Relaxed structures from a DFT study of N on O's site in HfSiO4 (I41/amd)

They can include metastable forms and reference structures, such as a clean host or a free molecule. Learned potentials proposed many of the starting structures, and made any amorphous part.

A periodic cell (Hf30NO119Si30, net moment 1 μB), relaxed in HSE06:
180
Lattice="9.8859 3.2953 8.9375 3.2953 -9.8859 -8.9375 -3.2953 9.8859 -8.9375" pbc="T T T"
O 0.005 1.214 -15.972
Si 0.001 0.002 -14.896
O 1.213 -3.28 -14.495
O 1.214 0.008 -13.821
Hf 3.296 0.001 -13.407
Si 0.003 3.303 -13.404
O 3.295 -2.082 -12.993
O 3.296 2.085 -12.993
O 0.002 2.091 -12.329
O 0.004 4.515 -12.329
Si 3.295 -3.296 -11.919
Hf 0 0.017 -11.92
Si 3.296 3.295 -11.915
O 2.082 0.005 -11.504
O 4.507 -0.001 -11.504
O -2.082 6.592 -11.505
O 2.08 -3.295 -10.846
O 4.505 -3.3 -10.84
O 2.083 3.297 -10.84
O 4.507 3.287 -10.838
Si 3.293 -6.591 -10.422
Si 3.294 0.001 -10.428
Hf 0.001 3.306 -10.425
Hf 6.591 3.274 -10.43
O 6.587 -1.222 -10.013
O -0.001 1.233 -10.009
O 6.589 1.199 -10.016
O 0.003 5.384 -10.014
O 3.299 -7.805 -9.351
O 3.294 -1.213 -9.353
O 3.283 -5.379 -9.345
O 3.293 1.212 -9.35
O 3.291 5.376 -9.349
Hf 3.292 -3.293 -8.936
Si 0 0.022 -8.934
Si 6.588 -0.01 -8.938
Hf 3.296 3.293 -8.935
Si 0.001 6.595 -8.938
Hf -3.296 9.885 -8.937
O 1.217 -3.267 -8.526
O 5.376 -3.3 -8.523
O 1.213 3.3 -8.522
O 5.375 3.278 -8.517
O 7.805 3.279 -8.517
O 5.379 -6.592 -7.861
O 1.212 0.007 -7.859
O 5.376 -0.005 -7.862
O 7.801 -0.006 -7.865
O -1.212 6.592 -7.865
O 1.212 6.594 -7.861
O 5.371 6.537 -7.841
Hf 3.3 -6.593 -7.442
Si 6.589 -3.298 -7.448
Hf 3.295 0 -7.447
Si 0 3.298 -7.447
Si 6.59 3.285 -7.444
Hf 3.291 6.586 -7.441
O 3.291 -4.508 -7.033
O 3.299 -2.081 -7.033
O 3.292 2.08 -7.031
O 9.888 2.086 -7.036
O 3.291 4.505 -7.031
O 6.588 -4.51 -6.371
O 6.588 -2.085 -6.373
O 0.001 2.084 -6.371
O 6.589 2.075 -6.366
O 0.002 4.51 -6.371
O 6.589 4.496 -6.364
O 0 8.675 -6.372
Hf 6.594 -6.591 -5.957
Si 3.296 -3.294 -5.958
Hf 6.59 -0.003 -5.96
Si 3.293 3.292 -5.956
Hf -0.003 6.593 -5.96
Hf 6.591 6.583 -5.945
O 8.671 0.015 -5.557
O 4.511 -6.586 -5.543
O 2.081 -0.001 -5.543
O 4.507 0.001 -5.544
O 2.081 6.589 -5.543
O 4.506 6.59 -5.537
O 8.675 6.596 -5.538
O 2.083 -3.294 -4.883
O 4.509 -3.295 -4.882
O 8.669 -3.295 -4.889
O 2.08 3.293 -4.879
O 4.505 3.293 -4.879
O 8.674 3.303 -4.884
O 2.083 9.881 -4.883
Hf 6.591 -3.295 -4.47
Si 3.295 0.001 -4.469
Si 9.885 0.014 -4.484
Hf -0.002 3.297 -4.47
Hf 6.59 3.292 -4.468
Si 3.292 6.588 -4.466
O 6.596 -5.375 -4.05
O 6.592 -1.214 -4.057
O -0.005 1.214 -4.052
O 6.589 1.211 -4.053
O -0.003 5.378 -4.057
O 6.59 5.379 -4.052
O 6.59 7.804 -4.055
O 9.887 -5.388 -3.39
O 3.297 -1.212 -3.393
O 9.885 -1.201 -3.424
O 3.294 1.213 -3.392
O 9.885 1.232 -3.41
O 3.291 5.375 -3.391
O 3.291 7.799 -3.39
Hf 3.297 -3.291 -2.979
Hf 9.885 -3.295 -2.989
Si 0 -0.001 -2.978
Si 6.589 -0.003 -2.98
Hf 3.293 3.294 -2.977
Si 6.59 6.592 -2.977
Hf 3.295 9.879 -2.98
O 5.384 -3.292 -2.565
O 7.813 -3.288 -2.551
O 11.958 -3.288 -2.552
O 1.207 3.298 -2.564
O 5.377 3.295 -2.564
O 7.803 3.299 -2.566
O 5.378 9.884 -2.568
O 1.214 0 -1.904
O 5.379 -0.004 -1.902
O 7.804 -0.001 -1.907
O 5.376 6.59 -1.903
O 7.803 6.595 -1.903
Si 6.592 -3.296 -1.484
Hf 3.295 0.001 -1.489
Hf 9.885 0.052 -1.512
Si 6.59 3.297 -1.49
Hf 3.293 6.586 -1.488
Si 6.591 9.886 -1.493
O 9.886 -4.562 -1.058
O 3.298 -2.08 -1.076
N 9.886 -2.072 -1.077
O 3.295 2.082 -1.075
O 9.885 2.115 -1.081
O 3.293 4.505 -1.075
O 6.602 -2.084 -0.408
O 6.591 2.084 -0.414
O 6.591 4.51 -0.414
O 6.59 8.673 -0.417
O 6.592 11.098 -0.415
Si 9.886 -3.371 0.034
Hf 6.593 0.002 0.002
Si 3.296 3.294 0.001
Hf 6.59 6.592 0.001
O 2.084 0 0.413
O 4.509 0.001 0.414
O 8.669 0.028 0.412
O 4.507 6.587 0.414
O 8.673 6.597 0.416
O 11.106 -3.349 1.096
O 4.509 3.296 1.076
O 8.673 3.305 1.078
Si 3.296 0.001 1.489
Si 9.886 0 1.481
Hf 6.591 3.296 1.49
Hf 6.589 9.889 1.484
O 6.595 -1.214 1.903
O 6.587 1.213 1.905
O 6.59 5.38 1.902
O 6.589 7.806 1.902
O 9.887 -1.221 2.551
O 3.297 1.214 2.565
O 9.885 1.208 2.568
Si 6.591 -0.002 2.979
Hf 9.885 3.294 2.98
Si 6.59 6.593 2.977
O 5.379 3.295 3.392
O 7.803 3.292 3.392
O 7.806 6.592 4.048
O 7.804 -0.005 4.054
Hf 9.886 0 4.464
Si 6.591 3.291 4.469
O 9.886 2.083 4.882
O 6.59 2.073 5.539
O 8.675 3.287 7.036

A periodic cell (Hf30NO119Si30, charge -1), relaxed in HSE06:
180
Lattice="9.8859 3.2953 8.9375 3.2953 -9.8859 -8.9375 -3.2953 9.8859 -8.9375" pbc="T T T"
O -0.003 1.214 -15.972
Si 0 0.001 -14.899
O 1.216 -3.295 -14.485
O 1.213 -0.005 -13.824
Hf 3.295 0.002 -13.408
Si -0.004 3.291 -13.406
O 3.296 -2.082 -12.994
O 3.292 2.074 -12.986
O 0.004 2.067 -12.341
O -0.039 4.476 -12.307
Si 3.295 -3.294 -11.917
Hf 0 0.001 -11.917
Si 3.297 3.29 -11.913
O 2.083 -0.001 -11.505
O 4.51 0.002 -11.505
O -2.079 6.591 -11.524
O 2.08 -3.293 -10.845
O 4.509 -3.296 -10.844
O 2.085 3.295 -10.836
O 4.509 3.287 -10.834
Si 3.288 -6.593 -10.433
Si 3.297 0.001 -10.431
Hf -0.004 3.308 -10.43
Hf 6.589 3.297 -10.426
O 6.59 -1.211 -10.013
O -0.001 1.214 -10.017
O 6.588 1.214 -10.014
O 0.011 5.364 -9.998
O 3.288 -7.803 -9.353
O 3.292 -5.379 -9.363
O 3.297 -1.213 -9.362
O 3.296 1.211 -9.352
O 3.318 5.374 -9.326
Hf 3.287 -3.296 -8.928
Si 6.593 0.001 -8.937
Hf 3.294 3.292 -8.931
Si 0.009 6.591 -8.949
O 1.196 -3.294 -8.535
O 5.379 -3.296 -8.522
O 1.216 3.288 -8.518
O 5.379 3.291 -8.52
O 7.804 3.29 -8.522
O 5.375 -6.591 -7.864
O 1.21 0.003 -7.865
O 5.38 -0.001 -7.863
O 7.81 0.009 -7.869
O -1.204 6.591 -7.863
O 1.217 6.591 -7.858
Hf 3.294 -6.575 -7.451
Si 6.595 -3.296 -7.445
Hf 3.295 -0.018 -7.45
Si 0 3.294 -7.448
Si 6.592 3.29 -7.446
Hf 3.297 6.589 -7.439
O 3.258 -4.504 -7.068
O 3.258 -2.087 -7.067
O 3.296 2.078 -7.032
O 9.889 2.084 -7.037
O 3.294 4.505 -7.025
O 6.622 -4.522 -6.393
O 6.623 -2.069 -6.394
O 0 2.082 -6.372
O 6.591 2.079 -6.37
O 0.003 4.508 -6.374
O 6.592 4.505 -6.372
O 0.001 8.676 -6.373
Hf 6.588 -6.577 -5.952
Si 3.309 -3.296 -5.953
Hf 0 -0.002 -5.96
Hf 6.592 -0.015 -5.954
Si 3.294 3.289 -5.955
Hf 0.001 6.591 -5.966
Hf 6.592 6.593 -5.961
O 8.679 0.009 -5.55
O 4.504 -6.589 -5.545
O 2.081 0.003 -5.548
O 4.505 -0.003 -5.545
O 2.082 6.591 -5.539
O 4.507 6.586 -5.541
O 8.671 6.587 -5.548
O 2.029 -3.296 -4.931
O 8.683 -3.294 -4.876
O 2.081 3.294 -4.881
O 4.508 3.297 -4.882
O 8.673 3.292 -4.885
O 2.081 9.89 -4.882
N 4.519 -3.296 -4.84
Hf 6.508 -3.296 -4.458
Si 3.292 0.003 -4.469
Si 9.888 0.002 -4.472
Hf -0.005 3.296 -4.47
Hf 6.59 3.293 -4.471
Si 3.295 6.59 -4.465
O 6.609 -5.393 -4.053
O 6.609 -1.198 -4.054
O -0.002 1.215 -4.055
O 0 5.379 -4.056
O 6.59 5.375 -4.055
O 6.585 7.797 -4.058
O 6.588 1.221 -4.049
O 9.888 -5.382 -3.392
O 3.257 -1.181 -3.369
O 9.89 -1.207 -3.394
O 3.3 1.227 -3.403
O 9.886 1.215 -3.396
O 3.294 5.377 -3.391
O 3.294 7.804 -3.392
Hf 3.351 -3.295 -3.057
Hf 9.867 -3.295 -2.995
Si 6.592 0.005 -2.977
Hf 3.293 3.293 -2.977
Si 6.587 6.588 -2.98
Hf 3.302 9.887 -2.978
O 11.964 -3.298 -2.573
O 1.209 3.293 -2.567
O 5.377 3.298 -2.564
O 7.802 3.297 -2.565
O 5.377 9.887 -2.556
O 5.39 -3.296 -2.499
O 7.825 -3.297 -2.532
O 1.204 0.014 -1.898
O 5.38 0 -1.9
O 7.803 0.007 -1.9
O 5.373 6.591 -1.908
O 7.794 6.578 -1.898
Si 6.618 -3.297 -1.463
Hf 3.291 -0.012 -1.492
Hf 9.885 -0.002 -1.489
Si 6.59 3.296 -1.49
Hf 3.291 6.591 -1.483
Si 6.61 9.888 -1.5
O 9.891 -4.513 -1.072
O 3.307 -2.067 -1.06
O 9.888 -2.082 -1.074
O 3.292 2.082 -1.078
O 9.883 2.084 -1.077
O 3.294 4.506 -1.074
O 6.613 -2.082 -0.388
O 6.592 2.085 -0.414
O 6.586 4.508 -0.414
O 6.602 8.676 -0.419
O 6.604 11.1 -0.419
Si 9.887 -3.297 -0.002
Hf 0.001 0.003 0
Hf 6.588 0 0.004
Si 3.294 3.292 0
Si 9.884 3.299 -0.003
Hf 6.588 6.593 -0.001
O 2.081 0.007 0.418
O 4.51 0.009 0.42
O 8.665 0.002 0.412
O 4.507 6.592 0.402
O 8.672 6.586 0.416
O 8.677 -3.3 1.079
O 11.098 -3.297 1.075
O 4.509 3.285 1.072
O 8.67 3.302 1.072
Si 3.295 0.006 1.491
Si 9.877 0.001 1.488
Hf 6.587 3.299 1.489
Hf 6.597 9.886 1.482
O 6.589 -1.211 1.913
O 6.594 1.215 1.905
O 6.588 5.38 1.899
O 6.591 7.804 1.898
O 9.865 -1.217 2.556
O 3.293 1.216 2.569
O 9.865 1.219 2.556
Si 6.592 0.004 2.983
Si 6.583 6.593 2.98
O 5.38 3.287 3.39
O 7.802 3.3 3.392
O 7.812 6.592 4.042
O 7.8 0.003 4.061
Hf 9.899 0 4.472
Si 6.59 3.295 4.468
O 9.88 2.089 4.88
O 6.59 2.082 5.544
Si 9.883 3.298 5.958
O 8.67 3.293 7.034

A periodic cell (Hf30NO119Si30, net moment 1 μB), relaxed in DD-r2SCAN (26.9% exact exchange):
180
Lattice="9.8282 3.2761 8.9057 3.2761 -9.8282 -8.9057 -3.2761 9.8282 -8.9057" pbc="T T T"
O 0.005 1.208 -15.91
Si 0.001 0.002 -14.843
O 1.207 -3.261 -14.439
O 1.208 0.008 -13.775
Hf 3.276 0.001 -13.359
Si 0.003 3.284 -13.356
O 3.275 -2.069 -12.942
O 3.276 2.07 -12.943
O 0.002 2.078 -12.289
O 0.004 4.49 -12.289
Si 3.275 -3.277 -11.876
Hf 0 0.017 -11.877
Si 3.277 3.275 -11.872
O 2.068 0.005 -11.459
O 4.482 -0.001 -11.459
O -2.068 6.553 -11.46
O 2.066 -3.276 -10.811
O 4.48 -3.281 -10.805
O 2.069 3.278 -10.806
O 4.482 3.268 -10.803
Si 3.274 -6.553 -10.385
Si 3.275 0.001 -10.39
Hf 0.001 3.287 -10.388
Hf 6.552 3.254 -10.393
O 6.549 -1.217 -9.973
O -0.001 1.228 -9.969
O 6.55 1.193 -9.976
O 0.002 5.351 -9.974
O 3.28 -7.762 -9.322
O 3.262 -5.347 -9.316
O 3.275 -1.207 -9.323
O 3.274 1.206 -9.32
O 3.272 5.342 -9.32
Hf 3.272 -3.274 -8.904
Si 0 0.023 -8.902
Si 6.549 -0.011 -8.906
Hf 3.276 3.274 -8.903
Si 0.001 6.556 -8.906
O 5.343 -3.281 -8.489
O 1.211 -3.244 -8.491
O 1.207 3.28 -8.488
O 5.342 3.258 -8.482
O 7.761 3.259 -8.482
O 5.346 -6.553 -7.837
O 1.206 0.007 -7.835
O 5.343 -0.005 -7.837
O 7.757 -0.006 -7.841
O 5.337 6.496 -7.817
O -1.207 6.553 -7.841
O 1.207 6.555 -7.837
Hf 3.28 -6.554 -7.415
Si 6.55 -3.28 -7.421
Hf 3.275 -0.001 -7.42
Si 0 3.278 -7.42
Si 6.551 3.265 -7.417
Hf 3.272 6.548 -7.414
O 3.271 -4.483 -7.004
O 3.281 -2.068 -7.004
O 3.272 2.066 -7.002
O 9.831 2.072 -7.007
O 3.271 4.48 -7.001
O 6.55 -4.486 -6.352
O 6.549 -2.072 -6.354
O 0.001 2.07 -6.352
O 0.001 4.485 -6.352
O 0 8.623 -6.353
O 6.551 2.06 -6.347
O 6.55 4.471 -6.345
Hf 6.555 -6.553 -5.935
Si 3.276 -3.275 -5.937
Hf 6.551 -0.004 -5.938
Si 3.273 3.273 -5.934
Hf 6.552 6.544 -5.924
Hf -0.003 6.554 -5.939
O 4.486 -6.547 -5.519
O 2.067 -0.001 -5.519
O 4.482 0.001 -5.52
O 8.619 0.015 -5.533
O 2.067 6.551 -5.519
O 4.481 6.552 -5.513
O 8.623 6.557 -5.514
O 2.069 -3.275 -4.869
O 4.484 -3.277 -4.869
O 8.616 -3.277 -4.876
O 2.066 3.273 -4.866
O 4.48 3.273 -4.866
O 8.621 3.283 -4.87
O 2.069 9.823 -4.87
Hf 6.552 -3.276 -4.454
Si 3.275 0.001 -4.453
Si 9.827 0.013 -4.467
Hf -0.002 3.277 -4.454
Hf 6.551 3.272 -4.452
Si 3.272 6.549 -4.45
O 6.557 -5.343 -4.032
O 6.554 -1.209 -4.038
O -0.005 1.208 -4.033
O 6.551 1.205 -4.034
O -0.004 5.345 -4.039
O 6.552 5.345 -4.033
O 6.552 7.76 -4.037
O 9.829 -5.355 -3.382
O 3.278 -1.207 -3.385
O 9.827 -1.196 -3.416
O 3.275 1.207 -3.384
O 9.827 1.226 -3.401
O 3.272 5.341 -3.383
O 3.271 7.755 -3.382
Hf 3.277 -3.272 -2.968
Hf 9.827 -3.276 -2.979
Si 0 -0.002 -2.967
Si 6.551 -0.003 -2.969
Hf 3.274 3.274 -2.967
Si 6.551 6.554 -2.966
Hf 3.276 9.821 -2.97
O 5.35 -3.273 -2.551
O 1.202 3.278 -2.551
O 5.343 3.276 -2.551
O 7.759 3.28 -2.553
O 5.345 9.826 -2.554
O 7.768 -3.27 -2.538
O 11.887 -3.269 -2.539
O 1.208 -0.001 -1.901
O 5.346 -0.005 -1.899
O 7.76 -0.002 -1.904
O 5.343 6.552 -1.9
O 7.759 6.556 -1.9
Si 6.553 -3.277 -1.479
Hf 3.276 0.001 -1.483
Hf 9.827 0.054 -1.507
Si 6.552 3.278 -1.484
Hf 3.274 6.547 -1.483
Si 6.552 9.828 -1.487
O 9.827 -4.539 -1.05
O 3.278 -2.066 -1.068
N 9.828 -2.059 -1.065
O 3.276 2.068 -1.067
O 9.827 2.102 -1.073
O 3.274 4.48 -1.067
O 6.565 -2.071 -0.41
O 6.552 2.07 -0.417
O 6.552 4.485 -0.417
O 6.551 8.621 -0.419
O 6.553 11.034 -0.418
Si 9.828 -3.355 0.036
Hf 6.555 0.002 0.002
Si 3.277 3.274 0.001
Hf 6.551 6.553 0.001
Hf 6.551 13.103 0.001
O 2.07 0 0.416
O 4.484 0 0.417
O 8.616 0.031 0.415
O 4.482 6.548 0.417
O 8.62 6.559 0.419
O 11.042 -3.333 1.089
O 4.484 3.276 1.068
O 8.621 3.285 1.07
Si 3.277 0.001 1.484
Si 9.828 0.001 1.476
Hf 6.552 3.277 1.485
Hf 6.551 9.831 1.479
O 6.557 -1.209 1.9
O 6.547 1.207 1.903
O 6.552 5.346 1.899
O 6.55 7.762 1.899
O 9.829 -1.216 2.537
O 3.277 1.208 2.552
O 9.827 1.203 2.556
Si 6.552 -0.002 2.968
Hf 9.827 3.274 2.97
Si 6.551 6.554 2.966
O 5.345 3.275 3.384
O 7.759 3.273 3.384
O 7.76 -0.006 4.035
O 7.762 6.552 4.03
Hf 9.828 0 4.448
Si 6.552 3.272 4.453
O 9.828 2.068 4.869
O 6.552 2.059 5.515
O 8.622 3.268 7.007

A periodic cell (Hf30NO119Si30, charge -1), relaxed in DD-r2SCAN (26.9% exact exchange):
180
Lattice="9.8282 3.2761 8.9057 3.2761 -9.8282 -8.9057 -3.2761 9.8282 -8.9057" pbc="T T T"
O -0.003 1.209 -15.911
Si -0.001 0.001 -14.845
O 1.21 -3.276 -14.428
O 1.207 -0.006 -13.778
Hf 3.276 0.001 -13.36
Si -0.005 3.272 -13.358
O 3.276 -2.069 -12.943
O 3.273 2.06 -12.935
O 0.004 2.053 -12.301
O -0.041 4.45 -12.265
Si 3.276 -3.276 -11.874
Hf 0 0 -11.874
Si 3.278 3.271 -11.87
O 2.069 -0.001 -11.46
O 4.485 0.002 -11.46
O -2.065 6.552 -11.478
O 2.066 -3.274 -10.81
O 4.484 -3.276 -10.809
O 2.071 3.276 -10.802
O 4.484 3.267 -10.799
Si 3.268 -6.555 -10.395
Si 3.278 0.001 -10.393
Hf -0.005 3.288 -10.392
Hf 6.551 3.277 -10.388
O 6.551 -1.206 -9.973
O -0.001 1.208 -9.977
O 6.549 1.208 -9.974
O 0.01 5.331 -9.958
O 3.268 -7.759 -9.324
O 3.273 -5.346 -9.334
O 3.278 -1.208 -9.332
O 3.276 1.205 -9.322
O 3.298 5.341 -9.296
Hf 3.267 -3.277 -8.896
Si 6.554 0.001 -8.904
Hf 3.274 3.272 -8.899
Si 0.008 6.553 -8.916
O 1.189 -3.275 -8.501
O 5.346 -3.277 -8.486
O 1.21 3.268 -8.484
O 5.345 3.272 -8.485
O 7.759 3.27 -8.487
O 5.342 -6.553 -7.839
O 1.204 0.003 -7.841
O 5.346 -0.001 -7.838
O 7.766 0.01 -7.845
O -1.199 6.553 -7.838
O 1.211 6.553 -7.834
Hf 3.274 -6.537 -7.423
Si 6.558 -3.277 -7.418
Hf 3.276 -0.017 -7.423
Si -0.001 3.274 -7.421
Si 6.553 3.271 -7.418
Hf 3.278 6.551 -7.412
O 3.236 -4.48 -7.039
O 3.237 -2.074 -7.038
O 3.277 2.064 -7.002
O 9.831 2.07 -7.008
O 3.274 4.48 -6.996
O 6.587 -4.498 -6.374
O 6.587 -2.056 -6.375
O 0 2.068 -6.353
O 6.552 2.065 -6.35
O 0.003 4.483 -6.355
O 6.553 4.48 -6.353
O 0.001 8.624 -6.354
Hf 6.549 -6.539 -5.93
Si 3.289 -3.277 -5.932
Hf 6.553 -0.015 -5.932
Si 3.275 3.27 -5.934
Hf 0.001 6.553 -5.944
Hf 6.553 6.554 -5.939
O 4.479 -6.55 -5.52
O 2.066 0.003 -5.524
O 4.48 -0.003 -5.521
O 8.626 0.01 -5.526
O 4.482 6.547 -5.517
O 8.618 6.548 -5.524
O 2.068 6.552 -5.515
O 2.014 -3.277 -4.918
O 8.63 -3.275 -4.862
O 2.067 3.274 -4.867
O 4.483 3.278 -4.868
O 8.62 3.272 -4.871
O 2.066 9.832 -4.868
N 4.493 -3.277 -4.827
Si 3.272 0.003 -4.452
Si 9.829 0.002 -4.455
Hf -0.005 3.276 -4.454
Hf 6.551 3.274 -4.454
Hf 6.473 -3.277 -4.441
Si 3.275 6.551 -4.448
O 6.572 -5.36 -4.034
O 6.573 -1.193 -4.035
O -0.002 1.209 -4.036
O 6.549 1.215 -4.03
O 0 5.346 -4.037
O 6.551 5.341 -4.037
O 6.546 7.753 -4.039
O 9.83 -5.35 -3.383
O 3.235 -1.175 -3.359
O 9.832 -1.202 -3.385
O 3.281 1.221 -3.394
O 9.828 1.209 -3.387
O 3.274 5.344 -3.382
O 3.275 7.76 -3.384
Hf 3.33 -3.276 -3.046
Hf 9.81 -3.276 -2.983
Si 6.554 0.004 -2.966
Hf 3.273 3.274 -2.965
Si 6.548 6.549 -2.969
Hf 3.282 9.829 -2.967
O 11.891 -3.279 -2.559
O 1.203 3.273 -2.554
O 5.343 3.279 -2.55
O 7.758 3.277 -2.552
O 5.357 -3.276 -2.486
O 7.78 -3.278 -2.518
O 5.345 9.83 -2.542
O 1.198 0.015 -1.895
O 5.346 -0.001 -1.897
O 7.759 0.007 -1.896
O 7.749 6.538 -1.895
O 5.339 6.552 -1.905
Si 6.578 -3.278 -1.457
Hf 3.271 -0.011 -1.487
Hf 9.827 -0.002 -1.483
Si 6.551 3.277 -1.484
Hf 3.271 6.552 -1.478
Si 6.572 9.83 -1.495
O 9.833 -4.489 -1.064
O 3.286 -2.054 -1.052
O 9.83 -2.069 -1.066
O 3.272 2.068 -1.07
O 9.824 2.07 -1.069
O 3.274 4.481 -1.066
O 6.574 -2.068 -0.39
O 6.553 2.07 -0.416
O 6.547 4.483 -0.416
O 6.563 8.623 -0.421
O 6.566 11.037 -0.421
Si 9.829 -3.278 -0.002
Hf 0.001 0.002 0
Hf 6.549 0 0.004
Si 3.274 3.272 0.001
Si 9.825 3.279 -0.002
Hf 6.549 6.554 -0.001
O 2.067 0.007 0.421
O 4.485 0.009 0.423
O 8.612 0.002 0.415
O 8.619 6.547 0.42
O 4.482 6.553 0.404
O 8.625 -3.282 1.072
O 11.034 -3.279 1.067
O 4.484 3.265 1.064
O 8.617 3.282 1.065
Si 3.275 0.006 1.486
Si 9.819 0.001 1.483
Hf 6.548 3.279 1.485
Hf 6.558 9.828 1.477
O 6.55 -1.207 1.911
O 6.555 1.209 1.903
O 6.548 5.347 1.897
O 6.551 7.76 1.896
O 9.806 -1.212 2.543
O 9.806 1.213 2.543
O 3.273 1.211 2.557
Si 6.553 0.003 2.973
Hf 9.828 3.274 2.967
Si 6.544 6.554 2.97
O 5.347 3.267 3.383
O 7.758 3.281 3.384
O 7.755 0.003 4.044
O 7.766 6.554 4.024
Hf 9.839 0 4.456
Si 6.551 3.275 4.452
O 9.821 2.075 4.867
O 6.551 2.068 5.521
Si 9.825 3.278 5.937
O 8.617 3.273 7.005

A periodic cell (Hf30NO119Si30, net moment 1 μB), relaxed in r2SCAN:
180
Lattice="9.8719 3.2906 8.956 3.2906 -9.8719 -8.956 -3.2906 9.8719 -8.956" pbc="T T T"
O 0.005 1.216 -16.002
Si 0.001 0.002 -14.927
O 1.215 -3.275 -14.523
O 1.216 0.007 -13.852
Hf 3.291 0.001 -13.434
Si 0.003 3.298 -13.432
O 3.29 -2.076 -13.017
O 3.291 2.078 -13.018
O 0.002 2.084 -12.356
O 0.004 4.512 -12.357
Si 3.291 -3.292 -11.944
Hf -0.001 0.016 -11.944
Si 3.291 3.29 -11.939
O 2.075 0.004 -11.525
O 4.504 -0.001 -11.525
O -2.075 6.582 -11.526
O 2.073 -3.292 -10.87
O 4.502 -3.296 -10.865
O 2.076 3.292 -10.865
O 4.504 3.282 -10.862
Hf 6.581 3.269 -10.452
Si 3.29 -6.582 -10.443
Si 3.289 0 -10.449
Hf 0.001 3.3 -10.447
O 6.578 -1.224 -10.031
O -0.001 1.234 -10.027
O 6.579 1.201 -10.035
O 0.003 5.372 -10.032
O 3.295 -7.799 -9.372
O 3.28 -5.368 -9.366
O 3.289 -1.215 -9.374
O 3.288 1.213 -9.371
O 3.286 5.364 -9.37
Hf 3.287 -3.289 -8.955
Si -0.001 0.021 -8.952
Si 6.578 -0.01 -8.956
Hf 3.291 3.288 -8.953
Si 0.001 6.585 -8.956
O 1.219 -3.263 -8.541
O 5.364 -3.296 -8.539
O 1.214 3.294 -8.538
O 5.363 3.273 -8.532
O 7.797 3.273 -8.532
O 5.368 -6.583 -7.879
O 1.214 0.007 -7.877
O 5.364 -0.005 -7.88
O 7.794 -0.006 -7.884
O 5.359 6.529 -7.861
O -1.215 6.582 -7.884
O 1.214 6.584 -7.879
Hf 3.295 -6.583 -7.457
Si 6.579 -3.294 -7.463
Hf 3.289 0 -7.462
Si 0 3.292 -7.462
Si 6.58 3.28 -7.46
Hf 3.286 6.577 -7.456
O 3.286 -4.505 -7.045
O 3.295 -2.075 -7.045
O 3.287 2.073 -7.043
O 9.874 2.079 -7.048
O 3.286 4.502 -7.043
O 6.578 -4.507 -6.386
O 6.578 -2.079 -6.389
O 0.001 2.077 -6.386
O 6.579 2.068 -6.381
O 0.002 4.507 -6.387
O 6.579 4.494 -6.38
O 0 8.659 -6.387
Hf 6.584 -6.582 -5.969
Si 3.291 -3.29 -5.97
Hf 6.58 -0.003 -5.972
Si 3.288 3.287 -5.968
Hf -0.003 6.583 -5.973
Hf 6.581 6.574 -5.958
O 4.508 -6.577 -5.552
O 2.074 -0.001 -5.552
O 4.504 0.001 -5.553
O 8.655 0.016 -5.567
O 2.074 6.58 -5.553
O 4.504 6.581 -5.546
O 8.659 6.586 -5.547
O 2.076 -3.29 -4.895
O 4.506 -3.291 -4.894
O 8.652 -3.29 -4.901
O 2.073 3.288 -4.892
O 4.502 3.288 -4.892
O 8.657 3.297 -4.896
O 2.076 9.867 -4.895
Hf 6.582 -3.291 -4.48
Si 3.29 0 -4.478
Si 9.87 0.014 -4.494
Hf -0.002 3.291 -4.48
Hf 6.58 3.287 -4.477
Si 3.287 6.578 -4.475
O 6.587 -5.364 -4.056
O 6.583 -1.217 -4.063
O -0.005 1.216 -4.057
O 6.58 1.213 -4.059
O -0.004 5.366 -4.063
O 6.581 5.367 -4.058
O 6.581 7.796 -4.061
O 9.872 -5.376 -3.397
O 3.292 -1.214 -3.402
O 9.871 -1.204 -3.436
O 3.29 1.214 -3.401
O 9.871 1.233 -3.419
O 3.286 5.363 -3.4
O 3.286 7.792 -3.399
Hf 3.292 -3.287 -2.985
Hf 9.871 -3.288 -2.992
Si 0 -0.001 -2.984
Si 6.579 -0.003 -2.986
Hf 3.289 3.289 -2.984
Si 6.581 6.583 -2.983
Hf 3.29 9.865 -2.986
O 5.372 -3.288 -2.568
O 7.805 -3.284 -2.553
O 11.938 -3.284 -2.553
O 1.209 3.293 -2.567
O 5.365 3.29 -2.567
O 7.795 3.295 -2.569
O 5.367 9.87 -2.571
O 1.216 -0.001 -1.91
O 5.367 -0.004 -1.908
O 7.797 -0.003 -1.914
O 5.365 6.58 -1.909
O 7.796 6.585 -1.909
Si 6.581 -3.291 -1.487
Hf 3.29 0.001 -1.492
Hf 9.871 0.048 -1.516
Si 6.581 3.292 -1.492
Hf 3.288 6.576 -1.491
Si 6.581 9.871 -1.495
O 9.871 -4.56 -1.056
O 3.293 -2.073 -1.076
N 9.872 -2.067 -1.079
O 3.29 2.075 -1.075
O 9.871 2.107 -1.08
O 3.289 4.502 -1.075
O 6.591 -2.078 -0.41
O 6.582 2.077 -0.417
O 6.581 4.507 -0.417
O 6.58 8.657 -0.42
O 6.582 11.085 -0.418
Si 9.872 -3.363 0.032
Hf 6.583 0.002 0.002
Si 3.291 3.289 0.002
Hf 6.581 6.582 0.001
Hf 6.58 13.161 0.001
O 2.077 0 0.416
O 4.506 0 0.417
O 8.652 0.027 0.415
O 4.504 6.577 0.417
O 8.656 6.587 0.419
O 11.094 -3.343 1.095
O 4.506 3.291 1.076
O 8.657 3.299 1.078
Si 3.291 0.001 1.492
Si 9.871 0 1.484
Hf 6.581 3.292 1.494
Hf 6.58 9.875 1.487
O 6.586 -1.216 1.909
O 6.577 1.215 1.911
O 6.581 5.368 1.909
O 6.579 7.799 1.908
O 9.872 -1.223 2.554
O 3.292 1.216 2.568
O 9.871 1.21 2.571
Si 6.581 -0.002 2.985
Hf 9.871 3.289 2.987
Si 6.58 6.584 2.984
O 5.367 3.291 3.402
O 7.796 3.288 3.402
O 7.796 -0.005 4.06
O 7.799 6.582 4.055
Hf 9.872 0 4.473
Si 6.582 3.288 4.479
O 9.872 2.076 4.894
O 6.581 2.066 5.548
O 8.659 3.282 7.049
